Computed properties of Li2MgPbSe3S (P1)

Li2MgPbSe3S was derived from Li2MgGeS4 (I-4; itself a constructed crystal) by replacing 75% of the S by Se in an ordered pattern, then replacing Ge by Pb.

Our DFT code relaxed the cell in r2SCAN, with our DFT code's soft PAW datasets, plane waves to 500 eV, Gaussian smearing of 0.02 eV. A copy was also relaxed with the hybrid HSE06 (VASP) and PBEsol (our DFT code).

Computing times, on virtual CPUs of a shared AMD EPYC server
Method | k-points | One run
r2SCAN (our DFT code) | 5×5×6 | 4 min on 1 CPU
PBEsol (our DFT code) | 5×5×6 | 1.8 min on 1 CPU
TPSS (VASP) | 5×5×6 | not given
B3LYP (our DFT code) | 3×3×3 | 2.6 min on 1 CPU
HSE06 (VASP) | 3×3×3 | not given
One run is the wall time to compute the 8-atom cell from scratch, at fixed geometry with those k-points, plus any analysis of its bands, orbitals and charges, which differs between methods. Semilocal runs correct the energies, forces and stresses of B3LYP (our DFT code) and HSE06 (VASP) for a coarse k-mesh, and a single run's time leaves them out.

Spin-orbit coupling is left out of the properties listed below, though the crystal holds Pb. The formation energy's elemental references include the S8 molecule. The HSE06 k-mesh is coarse, which can put its gap about 0.05 eV off.

data_Li2MgPbSe3S
_symmetry_space_group_name_H-M 'P1'
_symmetry_Int_Tables_number 1
_cell_length_a 5.906
_cell_length_b 5.959
_cell_length_c 7.152
_cell_angle_alpha 114.61
_cell_angle_beta 114.11
_cell_angle_gamma 90.07
loop_
_atom_site_label
_atom_site_fract_x
_atom_site_fract_y
_atom_site_fract_z
Li1 0.9792 0.0048 0.9881
Li2 0.2685 0.7657 0.5158
Mg1 0.5054 0.4863 0.9942
Se1 0.3592 0.373 0.242
S1 0.626 0.1276 0.7544
Se2 0.8837 0.8632 0.242
Se3 0.1315 0.635 0.7647
Pb1 0.7466 0.2443 0.4989

Property | Method and value
Band gap (eV) | r2SCAN gives 1.37, HSE06 gives 2.02, PBEsol gives 1.02
Formation energy (eV/atom) | r2SCAN gives −1.020, HSE06 gives −0.964, PBEsol gives −0.828
Volume per atom (Å³) | r2SCAN gives 25.55, HSE06 gives 25.44, PBEsol gives 25.07
Mean static permittivity | r2SCAN gives 8.9

In r2SCAN the gap is direct; the valence edge is mainly Se p. Local-orbital PBEsol in the program CP2K has no result, as its relaxation didn't settle in 14 steps.

At 0 K, r2SCAN finds no imaginary vibration at the zone centre.